Relaxed structures: CdW on amorphous HfSiO4

The learned potential PET-MAD made the oxide and the electrode by melting and quenching. DFT then relaxed the atoms toward forces of 0.1 eV/Å.

A periodic stack of oxide and electrode (Cd33Hf19O76Si19W32), relaxed in r2SCAN:
179
Lattice="10.5 0 0 0 10.5 0 0 0 26.9547" pbc="T T T"
O 5.284 3.772 0.059
Si 3.702 4.149 0.111
Si 6.427 6.774 0.149
O 3.215 8.387 0.097
O 7.264 5.366 0.153
O 3.242 5.713 0.236
Si 2.866 9.975 0.2
Si 6.892 3.789 0.297
O 7.396 7.96 0.607
O 0.033 5.975 0.81
O 6.755 0.264 0.861
Si 10.339 10.338 0.855
O 4.031 0.251 0.986
Si 3.638 7.088 1.036
O 1.502 10.327 1.119
O 5.23 6.842 1.253
O 3.199 3.426 1.475
O 9.655 9.068 1.54
O 7.518 3.236 1.675
Si 5.4 0.353 1.835
O 9.985 1.093 1.816
Hf 7.766 9.124 2.132
O 0.359 3.227 2.37
O 2.894 7.333 2.415
Hf 0.27 5.194 2.613
O 5.661 9.444 2.657
O 5.258 1.534 2.879
Hf 8.888 2.583 2.917
Si 3.212 3.763 3.042
Hf 1.198 1.247 3.063
O 8.009 0.464 3.329
O 2.208 4.981 3.358
O 2.751 2.36 3.759
O 4.628 4.023 3.784
O 9.204 4.475 3.782
O 7.537 7.95 3.776
O 0.511 6.777 3.904
O 1.49 10.21 4.127
O 4.96 6.79 4.21
Hf 2.803 6.904 4.386
O 10.334 1.752 4.511
Hf 5.457 8.718 4.569
Si 7.551 0.876 4.834
Hf 4.646 1.909 4.821
O 7.753 2.527 4.762
O 3.55 8.769 4.893
O 6.052 0.342 5.148
Si 7.737 7.341 5.309
Hf 5.202 5.119 5.444
O 7.374 5.731 5.46
Si 0.118 6.942 5.477
O 9.236 7.727 5.742
O 3.39 5.614 5.847
O 8.598 0.327 5.931
O 3.445 0.863 5.927
Hf 8.814 4.23 5.923
O 1.438 7.759 5.942
Si 9.98 1.189 6.037
O 10.4 5.434 6.047
Hf 2.178 9.88 5.998
O 5.392 3.22 6.074
O 6.593 8.132 6.111
O 0.603 0.341 6.752
O 9.634 2.575 6.851
Cd 4.297 9.703 8.317
Cd 6.02 3.363 8.529
Cd 0.443 5.448 8.515
Cd 3.313 4.436 8.563
Cd 2.339 7.793 8.703
W 9.638 2.993 8.937
Cd 8.073 7.734 8.886
Cd 6.538 0.576 9.197
W 8.141 4.956 9.378
Cd 1.453 10.487 9.745
Cd 9.061 10.184 9.893
Cd 5.174 6.058 10.045
Cd 4.002 1.677 10.056
W 1.432 3.253 10.377
W 0.088 7.488 10.458
W 7.995 2.525 10.629
Cd 5.926 8.724 10.606
W 2.112 5.844 10.878
W 9.74 4.969 11.296
W 10.327 1.689 11.543
W 2.789 8.426 11.591
Cd 4.048 3.888 11.963
Cd 6.846 4.955 12.24
Cd 8.229 7.641 12.215
W 0.198 9.532 12.236
W 2.442 1.084 12.359
Cd 7.875 0.143 12.573
W 4.562 10.142 12.68
W 1.058 3.862 12.875
W 0.553 6.911 12.939
W 4.698 7.423 12.935
Cd 8.793 2.787 13.589
Cd 5.865 2.109 13.762
W 2.744 5.886 13.753
W 2.201 8.909 14.004
W 9.2 5.514 14.118
Cd 0.513 1.02 14.506
W 2.915 3.013 14.473
W 5.064 4.926 14.672
W 9.848 8.601 14.707
Cd 6.999 7.057 14.849
W 3.575 0.472 14.944
Cd 6.472 9.787 14.922
W 0.612 4.409 15.376
W 4.064 7.859 15.426
W 7.334 3.991 15.641
W 1.092 6.945 15.857
W 4.751 2.979 16.389
W 3.114 5.059 16.456
W 9.174 10.254 16.535
W 6.895 1.529 16.627
W 1.608 9.685 16.552
Cd 9.548 2.638 16.949
Cd 1.961 2.135 17.037
Cd 8.948 5.91 16.996
Cd 5.679 6.003 17.37
Cd 7.195 8.436 17.493
Cd 4.565 10.289 17.453
W 10.287 8.348 17.679
Cd 2.902 7.596 18.063
Cd 6.994 3.49 18.549
Cd 1.007 5.323 18.514
Cd 0.64 0.368 18.869
Cd 7.747 0.494 19.023
Cd 3.588 4.004 19.017
O 8.979 4.186 19.969
O 9.236 7.053 20.407
O 10.157 1.56 20.548
O 2.083 2.525 20.641
Si 8.567 5.543 20.718
Hf 0.282 3.521 20.901
O 6.983 5.589 20.985
O 7.866 0.708 21.516
O 4.028 4.037 21.477
Si 9.374 1.223 21.929
O 6.249 2.739 21.929
Si 9.98 7.103 21.899
Si 2.889 3.005 21.957
O 9.593 5.464 22.106
O 1.042 7.362 22.126
Hf 5.811 4.662 22.28
Si 6.643 1.293 22.465
O 9.369 2.775 22.539
O 5.446 0.24 22.595
O 1.599 3.909 22.6
O 9.122 8.072 22.856
O 10.029 0.213 22.964
O 3.279 1.961 23.136
O 4.653 5.941 23.403
O 6.64 7.671 23.418
O 2.096 9.792 23.353
O 7.126 4.573 23.797
Hf 2.063 7.765 23.781
Hf 3.919 0.142 23.879
O 7.428 1.571 23.922
O 4.089 8.376 24.043
Si 8.063 8.082 24.093
Si 5.27 7.225 24.15
Hf 8.502 3.413 24.319
Hf 0.609 0.081 24.612
Hf 1.39 3.832 24.614
O 0.527 2.075 24.748
O 1.562 5.986 24.74
O 7.837 9.499 24.831
O 0.682 8.359 25.106
O 10.009 4.542 25.155
O 8.635 7.022 25.172
O 5.264 0.422 25.347
O 2.548 0.091 25.698
Hf 7.101 0.572 25.731
O 5.653 6.98 25.7
O 2.926 3.558 25.8
Hf 10.391 6.494 25.866
O 7.58 2.782 26.119
O 9.903 0.099 26.3

A periodic stack of oxide and electrode (Cd33Hf19O76Si19W32), relaxed in r2SCAN:
179
Lattice="10.5 0 0 0 10.5 0 0 0 27.1257" pbc="T T T"
Si 1.668 7.044 0.015
O 6.049 1.027 0.209
O 9.884 0.297 0.293
O 4.699 6.802 0.254
Hf 6.035 3.106 0.383
O 5.773 9.068 0.536
O 3.63 10.493 0.592
O 1.454 8.449 0.78
O 4.225 4.16 0.915
Hf 1.716 0.023 1.123
Si 5.155 10.456 1.095
O 8.922 5.895 1.184
O 2.245 6.106 1.226
O 0.279 3.842 1.327
Si 5.365 7.735 1.373
Hf 2.195 3.647 1.728
Si 9.225 0.456 1.815
O 8.156 9.763 1.888
O 2.013 1.728 2.028
Hf 9.001 3.912 2.027
O 6.692 7.168 2.043
O 8.753 1.917 2.22
O 6.633 3.84 2.233
Hf 8.489 7.835 2.217
O 4.207 8.083 2.432
O 0.073 10.495 2.62
O 5.315 0.196 2.659
Hf 2.218 7.478 2.824
O 2.362 9.534 3.095
O 0.182 7.567 3.183
O 4.303 3.046 3.375
Si 5.569 4.071 3.48
O 1.711 4.212 3.587
O 5.134 5.626 3.658
O 9.161 4.755 3.821
O 8.462 8.155 4.161
Hf 4.425 9.766 4.159
Hf 1.125 0.245 4.349
O 2.936 6.772 4.502
O 0.537 2.061 4.7
Si 9.983 7.967 4.658
O 3.008 0.619 4.914
O 6.135 3.545 4.929
Si 4.531 6.581 4.88
Si 1.344 3.447 4.967
O 5.099 8.089 4.987
Hf 4.348 2.224 5.321
O 0.226 9.25 5.294
O 5.394 0.463 5.436
Si 9.465 5.169 5.36
O 10.044 6.672 5.61
O 2.662 3.199 5.853
O 0.248 4.282 5.911
O 4.935 5.789 6.246
O 8.156 4.996 6.282
Hf 6.299 4.472 6.792
O 5.123 2.817 7.127
Cd 5.287 10.452 7.673
Cd 0.4 4.046 8.212
Cd 2.534 9.466 8.268
Cd 7.815 6.593 8.604
Cd 1.089 7.1 8.935
Cd 2.548 1.888 9.044
W 5.582 2.818 9.133
Cd 3.941 5.636 9.219
Cd 10.349 1.088 9.405
Cd 9.337 8.833 9.394
Cd 7.386 0.344 9.512
W 8.257 3.301 9.558
W 6.396 4.796 10.458
W 9.537 5.415 10.468
Cd 4.439 0.262 10.568
Cd 6.401 8.003 10.821
W 0.739 3.455 10.93
Cd 1.358 9.337 11.144
W 3.904 3.3 11.178
W 1.895 5.704 11.274
W 6.466 2.087 11.557
W 9.217 0.871 12.029
W 2.119 1.431 12.126
W 8.506 3.646 12.131
Cd 4.494 6.374 12.241
Cd 9.225 8.291 12.264
W 6.54 10.238 12.59
W 7.504 5.942 12.751
W 10.483 5.494 12.932
W 3.631 9.79 13.136
W 2.647 4.135 13.199
W 5.818 4.012 13.322
W 4.563 1.69 13.59
W 0.086 2.788 13.561
Cd 1.449 7.834 13.582
W 0.508 0.165 13.8
W 7.835 1.716 14.079
Cd 5.995 7.945 14.169
W 8.441 4.327 14.774
Cd 8.509 9.474 14.776
W 2.165 1.895 15.047
W 9.262 6.741 14.966
W 5.797 0.067 15.175
Cd 3.547 6.779 15.176
W 1.066 4.769 15.339
W 3.104 9.992 15.552
W 3.758 3.858 15.679
W 6.075 2.858 15.778
Cd 6.266 5.765 15.854
W 10.048 2.755 16.067
Cd 0.96 7.948 16.494
Cd 0.558 0.228 16.92
Cd 8.074 0.763 16.995
W 4.319 1.291 16.976
W 9.845 5.513 17.048
Cd 8.486 8.162 17.461
Cd 1.964 2.92 17.791
Cd 2.475 5.789 17.82
Cd 7.861 3.488 17.853
Cd 5.962 9.599 18.04
Cd 3.195 8.689 18.139
Cd 5.098 4.325 18.266
Cd 5.321 7.025 19.091
Cd 7.914 5.953 19.274
Cd 10.424 4.06 19.379
Si 3.965 1.471 19.621
O 4.529 3.009 20.106
O 2.532 1.218 20.443
O 5.016 0.744 20.856
O 3.39 8.833 21.177
O 7.4 2.612 21.53
O 1.777 6.516 21.451
O 4.375 6.431 21.7
Hf 5.466 2.606 21.822
O 1.608 3.821 21.777
Si 3.069 7.421 21.825
Hf 1.639 1.814 22.121
O 10.195 1.667 22.283
Si 1.299 5.26 22.399
Hf 4.254 10.214 22.411
O 6.814 5.511 22.542
O 5.826 8.985 22.732
O 10.268 5.468 22.84
O 8.266 10.124 22.766
Hf 8.354 1.606 22.895
O 3.723 1.934 22.905
Si 5.277 5.743 22.871
O 2.082 10.384 22.987
O 4.773 4.185 23.096
O 6.117 1.211 23.388
Si 7.313 8.975 23.375
O 8.134 7.596 23.483
O 2.799 7.783 23.466
Hf 8.485 5.649 23.638
O 2.307 5.326 23.757
O 1.697 2.41 24.238
O 8.385 3.446 24.216
O 4.826 6.547 24.211
Hf 3.508 3.32 24.538
Si 3.206 6.498 24.586
O 4.1 10.134 24.646
Hf 2.038 9.515 24.687
O 0.065 9.227 24.925
O 7.121 9.439 25.011
Hf 5.741 0.555 25.199
O 8.239 1.189 25.252
O 4.95 2.45 25.601
Si 8.717 2.727 25.648
O 8.554 5.778 25.594
O 3.504 5.207 25.727
Si 1.277 2.152 25.791
O 2.54 7.495 25.783
O 10.284 2.665 25.943
Hf 9.023 9.728 25.921
O 1.606 0.565 26.106
O 6.025 4.752 26.417
O 0.375 6.351 26.508
O 2.338 3.062 26.562
Si 9.285 6.45 26.822
Si 4.612 5.298 26.921
O 8.022 3.209 27.033
O 8.923 8.039 27.072

A periodic stack of oxide and electrode (Cd33Hf19O76Si19W32), relaxed in r2SCAN:
179
Lattice="10.5 0 0 0 10.5 0 0 0 27.8368" pbc="T T T"
O 9.211 3.913 0.018
Si 8.864 9.361 0.263
O 8.569 0.462 0.508
O 1.292 0.945 0.529
O 1.882 3.688 0.496
Hf 7.45 4.554 0.583
O 5.486 7.989 0.603
O 4.247 2.225 0.992
Hf 0.034 4.808 1.109
O 2.555 8.306 1.201
O 7.062 2.557 1.554
O 8.747 8.554 1.64
Hf 4.667 9.434 1.648
O 6.236 0.079 1.731
Si 7.571 0.986 1.664
Hf 2.037 2.167 1.849
O 8.689 5.555 1.849
O 5.712 4.872 1.873
O 0.587 6.718 2.322
O 3.158 0.271 2.412
O 0.321 3.257 2.463
Si 2.001 7.512 2.521
Hf 5.222 2.99 2.68
Hf 9.024 7.186 3.038
O 8.428 0.805 3.074
O 3.255 3.283 3.324
O 3.134 6.581 3.253
Hf 5.234 6.202 3.405
O 4.796 8.512 3.412
O 1.121 1.042 3.514
O 7 7.068 3.582
O 1.786 8.788 3.611
Si 2.237 10.393 3.687
O 5.334 1.496 3.914
Hf 10.021 2.394 4.214
O 8.709 8.839 4.338
O 8.227 3.222 4.416
O 5.763 4.285 4.387
Si 8.481 10.439 4.495
O 9.368 6.088 4.68
O 3.168 10.37 5.001
Hf 3.609 8.315 5.193
O 7.034 10.34 5.244
O 9.588 0.75 5.298
Hf 2.733 3.474 5.344
O 5.084 6.868 5.336
Hf 6.719 8.256 5.314
O 0.83 3.193 5.393
Si 6.995 3.656 5.378
Hf 5.166 0.904 5.731
O 6.391 2.438 6.246
Si 8.742 5.976 6.151
O 5.076 9.267 6.227
O 7.615 4.815 6.339
O 2.019 7.888 6.258
O 3.628 2.114 6.392
O 2.721 5.077 6.438
O 7.921 7.349 6.585
O 10.017 5.824 7.14
Hf 1.448 6.335 7.23
Cd 1.239 9.717 8.324
Cd 2.833 1.629 8.708
Cd 9.241 7.692 8.779
Cd 7.79 0.937 9.237
Cd 4.189 8.337 9.315
Cd 5.207 3.304 9.375
Cd 8.011 3.89 9.647
Cd 10.491 1.815 9.669
Cd 0.222 4.727 9.672
Cd 3.308 5.338 9.726
W 1.429 7.469 10.027
Cd 6.952 8.863 10.346
Cd 6.106 6 10.401
Cd 5.098 0.702 10.47
W 9.857 9.65 10.741
W 2.504 9.952 10.967
W 2.165 2.825 11.346
W 9.189 6.636 11.498
W 1.571 5.461 12.044
W 3.805 7.426 12.103
Cd 9.819 3.45 12.241
W 0.811 8.189 12.275
W 0.718 0.702 12.39
Cd 8.026 1.114 12.396
Cd 4.304 4.437 12.522
Cd 7.353 4.635 12.787
W 8.558 8.782 12.763
W 5.579 9.769 12.929
W 3.638 1.552 13.001
W 6.311 7.35 12.959
W 2.858 9.4 13.48
W 10.251 6.209 13.788
W 1.628 3.447 13.885
W 2.436 6.611 14.209
Cd 6.307 2.486 14.519
W 0.15 8.982 14.623
W 9.884 1.322 14.864
W 1.851 0.866 14.985
Cd 5.358 5.266 14.992
Cd 9.094 4.025 15.12
W 4.577 0.295 15.23
W 5.021 8.061 15.153
Cd 7.462 10.223 15.346
Cd 8.074 7.233 15.398
W 3.553 2.962 15.771
W 1.562 4.924 16.147
W 2.455 8.914 16.156
W 0.465 7.272 16.525
W 0.671 2.592 16.776
W 3.504 6.588 16.827
W 10.346 10.236 16.824
Cd 8.226 2.136 17.299
W 5.15 1.578 17.381
W 4.638 9.456 17.474
W 2.637 0.872 17.56
Cd 5.91 4.32 17.708
Cd 9.491 4.992 17.745
Cd 6.393 7.175 17.757
Cd 2.989 3.597 18.521
Cd 9.102 7.994 18.493
Cd 7.268 10.176 18.47
Cd 1.503 6.197 18.912
Cd 1.572 9.085 19.022
Cd 0.301 1.277 19.254
Cd 3.99 7.644 19.584
O 0.388 5.197 20.839
O 7.481 10.029 21.136
O 2.853 3.826 21.242
O 8.374 4.571 21.18
O 8.732 7.204 21.152
Si 9.433 5.758 21.453
O 5.32 1.164 21.784
Si 1.643 4.746 21.837
O 7.775 2.124 21.904
O 5.886 4.008 21.851
Si 6.886 0.765 22
Si 7.452 3.695 22.172
Hf 4.393 2.876 22.282
O 2.227 6.143 22.404
Hf 7.8 8.494 22.422
O 9.79 5.822 23.006
O 2.084 8.71 23.045
O 1.001 3.877 23.062
O 6.135 7.732 23.145
O 7.172 0.063 23.508
O 2.366 1.761 23.616
Si 2.213 7.207 23.615
O 7.797 4.064 23.722
O 3.493 3.981 23.945
O 9.115 8.192 23.867
O 5.494 2.454 24.101
Hf 2.583 10.307 24.07
Si 2.003 3.261 24.161
Si 9.805 6.779 24.291
O 3.707 7.076 24.312
Si 5.322 7.176 24.436
O 4.455 10.136 24.457
O 0.917 6.918 24.617
O 5.941 5.622 24.653
Hf 5.921 0.736 24.954
Si 7.477 4.955 25.037
O 8.725 5.976 25.277
Hf 4.798 3.881 25.555
O 1.5 3.574 25.651
O 1.835 9.933 25.732
O 5.728 7.93 25.793
O 3.972 2.169 26.229
O 6.846 3.97 26.213
O 3.533 4.931 26.617
O 6.045 1.015 26.925
Si 1.99 4.523 26.926
O 7.704 8.816 27.088
Si 6.511 7.722 27.227
O 0.939 5.671 27.324
O 7.053 6.225 27.408
Si 4.534 1.312 27.495
O 10.338 9.132 27.516
Hf 1.696 9.716 27.672
O 3.838 10.361 27.722
